Relaxed structures: amorphous SiO2/HfO2 with an oxide layer of 75% Be and 25% Mo

Each slab has the added oxide between SiO2 below and HfO2 above. Learned potentials melted, quenched and relaxed it. DFT then relaxed only its middle, for up to 12 steps.

A slab (Be6Hf24Mo2O108Si24), relaxed in r2SCAN:
164
Lattice="10.5 0 0 0 10.5 0 0 0 28" pbc="T T F"
O 4.651 5.591 5.038
O 7.371 4.934 5.066
O 1.428 1.684 5.313
O 9.384 2.866 5.308
O 2.756 3.813 5.274
O 6.246 7.569 5.252
O 9.777 0.232 5.577
Si 6.162 5.963 5.555
O 4.251 1.66 5.74
Si 10.389 1.69 5.881
O 6.855 2.518 5.917
Si 8.045 3.649 5.894
Si 3.29 5.213 5.856
O 2.093 6.323 5.869
O 6.211 10.37 5.878
Si 2.782 2.344 5.962
O 8.3 8.687 6.026
O 0.492 8.458 6.216
Si 6.706 8.83 6.198
Si 5.757 1.38 6.353
Si 9.676 9.382 6.461
Si 1.117 7.121 6.907
O 6.214 5.723 7.16
O 8.59 4.231 7.334
O 3.717 4.89 7.387
O 10.267 6.33 7.393
O 10.495 1.789 7.513
O 2.528 2.356 7.58
O 6.161 8.542 7.695
O 5.701 1.542 7.966
O 9.468 9.701 8.032
O 0.676 4.146 8.198
Si 9.78 4.975 8.159
Si 5.046 5.304 8.192
O 2.06 7.514 8.178
Si 1.121 2.605 8.354
O 5.637 4.014 9.007
O 4.856 6.636 9.084
Si 5.328 8.22 9.066
O 3.905 9.082 9.116
Si 5.605 2.416 9.327
Si 2.434 8.471 9.415
Si 10.071 9.536 9.521
O 9.204 5.448 9.601
O 1.229 9.592 9.586
O 1.506 2.329 9.912
O 9.776 8.041 10.094
O 6.856 1.792 10.163
O 4.199 2.283 10.179
O 9.263 0.205 10.304
O 2.753 4.62 10.259
O 6.207 8.547 10.354
Si 2.827 3.022 10.614
Si 9.712 6.551 10.691
O 2.574 7.442 10.673
Si 8.223 1.318 10.91
O 9.06 2.672 11.107
Si 2.256 5.926 11.141
O 0.622 5.91 11.208
Be 6.132 7.965 11.726
O 8.681 6.567 11.932
Be 9.772 3.522 11.974
O 2.611 2.838 12.247
O 7.803 0.694 12.345
O 5.264 6.92 12.306
O 2.961 5.592 12.553
O 7.27 8.61 12.843
O 0.166 3.856 13.084
Si 4.187 6.382 13.331
Si 8.438 7.422 13.308
Si 7.081 10.196 13.355
O 5.551 0.06 13.616
Mo 1.659 3.147 13.815
O 9.726 8.226 13.771
O 3.333 7.552 14.051
O 1.553 1.526 14.408
O 7.793 6.438 14.368
O 4.887 5.46 14.487
Be 0.113 8.77 14.823
O 7.803 10.327 14.82
O 2.503 4.172 14.918
Hf 4.695 0.325 15.405
O 2.875 10.065 15.398
O 10.401 10.304 15.419
Be 1.602 0.466 15.636
O 7.084 3.569 15.622
Hf 6.568 5.398 15.565
O 0.158 3.282 15.656
O 4.167 2.227 15.782
Si 8.899 0.259 15.898
Hf 3.154 7.968 15.894
O 1.051 8.217 15.891
O 5.087 8.751 15.994
O 8.735 1.684 16.621
Hf 3.655 3.897 16.766
Be 7.721 3.063 16.907
O 0.583 5.641 16.865
O 3.033 6.198 16.893
O 6.988 6.847 17.06
O 5.734 0.336 17.161
O 1.532 0.655 17.204
Mo 10.48 4.026 17.209
O 5.311 4.856 17.239
O 8.711 9.793 17.25
O 8.699 4.465 17.405
Hf 6.551 8.88 17.631
Hf 0.453 9.23 17.624
O 1.869 3.65 17.798
O 2.257 8.399 18.23
O 7.164 2.468 18.377
O 3.849 2.554 18.468
O 10.265 7.616 18.456
O 4.816 8.229 18.515
O 10.37 2.53 18.603
Hf 1.738 6.316 18.57
Hf 8.772 1.137 18.747
Be 3.561 9.103 18.702
Hf 5.481 1.452 18.798
Hf 1.885 1.758 18.776
Hf 5.414 6.252 18.761
Hf 8.621 6.363 18.758
O 0.027 0.005 19.223
O 3.577 0.049 19.225
O 7.306 7.838 19.182
O 7.059 0.003 19.26
O 0.05 5.224 19.261
O 7.034 5.205 19.341
O 3.54 5.497 19.283
O 1.817 1.218 20.898
O 5.311 1.217 20.892
O 8.82 1.22 20.89
O 1.817 6.467 20.894
O 5.314 6.468 20.894
O 8.818 6.471 20.892
O 1.815 3.945 21.088
O 5.312 3.946 21.083
O 8.814 3.948 21.084
O 1.817 9.194 21.086
O 5.313 9.196 21.09
O 8.817 9.2 21.086
Hf 0.064 5.065 21.377
Hf 3.563 5.066 21.379
Hf 7.064 5.065 21.377
Hf 0.068 10.316 21.379
Hf 3.564 10.314 21.383
Hf 7.065 10.313 21.377
Hf 1.814 2.481 22.479
Hf 5.313 2.479 22.473
Hf 8.814 2.478 22.472
Hf 1.815 7.729 22.477
Hf 5.314 7.729 22.478
Hf 8.816 7.732 22.474
O 0.065 1.19 22.849
O 7.066 1.19 22.843
O 0.065 6.442 22.846
O 3.564 6.44 22.849
O 7.066 6.44 22.846
O 3.566 1.191 22.852
O 0.062 3.631 22.903
O 3.564 3.632 22.905
O 7.062 3.629 22.899
O 0.065 8.883 22.904
O 3.563 8.881 22.91
O 7.065 8.881 22.903

A slab (Be6Hf24Mo2O108Si24), relaxed in r2SCAN:
164
Lattice="10.5 0 0 0 10.5 0 0 0 29" pbc="T T F"
O 0.847 8.879 5.439
O 0.932 1.259 5.655
O 0.265 6.257 5.766
O 2.784 7.264 5.782
Si 1.23 7.497 6.21
Si 0.783 10.255 6.29
O 1.045 3.868 6.36
O 8.918 4.305 6.428
O 5.348 8.243 6.392
O 4.71 5.647 6.519
Si 4.135 7.156 6.638
Si 10.377 4.962 6.673
Si 1.398 2.364 6.784
O 9.794 10.191 6.887
O 8.168 1.87 7.01
O 2.973 2.084 7.086
O 4.761 0.127 7.176
O 6.418 3.913 7.207
O 2.071 10.156 7.309
Si 7.937 3.423 7.383
O 7.31 9.97 7.391
Si 5.804 9.42 7.46
Si 8.584 0.428 7.634
Si 3.33 0.616 7.715
Si 5.347 4.935 7.835
O 1.03 7.616 7.839
O 0.608 2.029 8.165
O 10.328 5.417 8.235
O 3.703 7.353 8.197
O 4.253 4.157 8.744
O 5.888 6.121 8.857
O 8.192 3.64 8.957
Si 0.256 6.779 9.004
O 5.713 8.797 8.963
O 9.165 0.664 9.156
O 3.46 0.611 9.323
Si 4.938 7.411 9.254
O 9.53 7.814 9.355
Si 10.475 1.534 9.565
O 1.102 6.522 10.336
O 1.04 0.662 10.402
O 2.642 2.725 10.444
Si 3.853 3.812 10.356
O 9.987 2.731 10.541
Si 8.424 3.18 10.494
Si 2.591 1.094 10.572
O 4.304 7.518 10.722
Si 8.99 8.27 10.817
O 7.544 1.867 10.889
O 8.19 9.651 10.925
O 3.332 5.166 11.058
O 5.722 0.027 11.233
O 8.051 7.022 11.241
Si 7.271 0.376 11.434
O 4.915 3.228 11.476
O 8.114 4.373 11.532
Si 3.719 6.511 11.843
O 10.328 8.311 11.795
O 3.168 0.358 11.881
Si 0.692 6.925 11.868
Si 8.508 5.794 12.198
O 10.144 5.8 12.37
Si 4.655 0.007 12.477
O 2.219 7.046 12.546
O 7.578 0.443 13.059
Si 4.885 2.908 13.109
O 4.652 6.494 13.102
O 4.823 9.183 13.318
O 5.034 1.311 13.373
O 7.782 6.2 13.568
O 3.355 3.176 13.764
O 6.007 3.661 13.902
Be 4.588 7.801 13.926
Be 2.267 7.382 14.229
O 1.047 4.63 14.366
O 0.852 7.388 14.611
O 8.505 8.88 14.753
Mo 7.638 10.418 14.816
Mo 1.969 3.372 14.99
O 3.506 7.715 15.049
Be 6.86 3.327 15.094
Si 7.697 5.834 15.124
O 8.116 4.244 15.252
O 8.841 0.939 15.517
O 0.826 2.058 15.49
Hf 10.094 8.044 15.827
O 6.412 6.354 15.923
O 6.269 10.01 15.851
Be 10.355 0.868 16.117
O 8.986 6.313 16.054
O 0.381 9.913 16.082
O 6.615 2.349 16.198
Be 3.587 8.021 16.539
O 2.426 3.861 16.639
Be 8.892 4.625 16.628
O 10.101 4.174 17.538
O 2.471 8.48 17.481
O 4.826 7.928 17.583
O 10.206 1.198 17.727
O 7.648 4.614 17.699
O 10.312 8.074 17.827
O 2.18 1.035 17.86
O 4.957 1.063 17.886
O 5.107 4.546 17.898
Hf 1.065 2.79 17.981
Hf 6.275 2.818 18.041
Hf 6.365 6.312 18
Hf 6.036 9.762 17.959
Hf 1.079 9.795 18.11
O 7.402 8.228 18.177
O 7.516 0.429 18.457
O 2.601 6.229 19.205
Hf 3.613 1.101 19.34
O 2.544 3.036 19.318
Hf 9.018 4.569 19.318
Hf 3.532 7.979 19.315
Hf 9.028 1.183 19.386
O 7.832 2.83 19.433
Hf 3.766 4.67 19.398
Hf 9.067 7.807 19.374
O 7.776 6.205 19.525
O 5.041 9.703 19.739
O 2.447 9.757 19.677
O 10.084 9.807 19.741
O 5.024 2.751 19.84
O 10.405 2.821 19.779
O 10.243 6.221 19.848
O 5.095 6.396 19.778
O 3.889 1.047 21.462
O 9.136 1.045 21.458
O 3.884 4.539 21.464
O 9.133 4.539 21.466
O 3.887 8.038 21.465
O 9.136 8.036 21.464
O 1.162 1.041 21.659
O 6.413 1.04 21.654
O 1.159 4.54 21.667
O 6.411 4.539 21.661
O 1.162 8.038 21.662
O 6.412 8.039 21.659
Hf 5.296 2.789 21.947
Hf 5.297 6.287 21.948
Hf 0.05 9.79 21.945
Hf 5.3 9.79 21.948
Hf 0.047 2.79 21.951
Hf 0.047 6.289 21.954
Hf 2.634 1.04 23.046
Hf 7.884 1.04 23.043
Hf 7.882 4.538 23.049
Hf 2.633 8.038 23.049
Hf 7.882 8.038 23.047
Hf 2.633 4.538 23.051
O 3.925 2.789 23.42
O 9.175 2.788 23.423
O 3.924 6.289 23.419
O 9.174 6.289 23.424
O 3.927 9.792 23.418
O 9.175 9.792 23.413
O 1.484 2.788 23.478
O 6.734 2.788 23.472
O 1.484 6.292 23.482
O 6.734 6.29 23.475
O 1.487 9.791 23.472
O 6.737 9.791 23.472
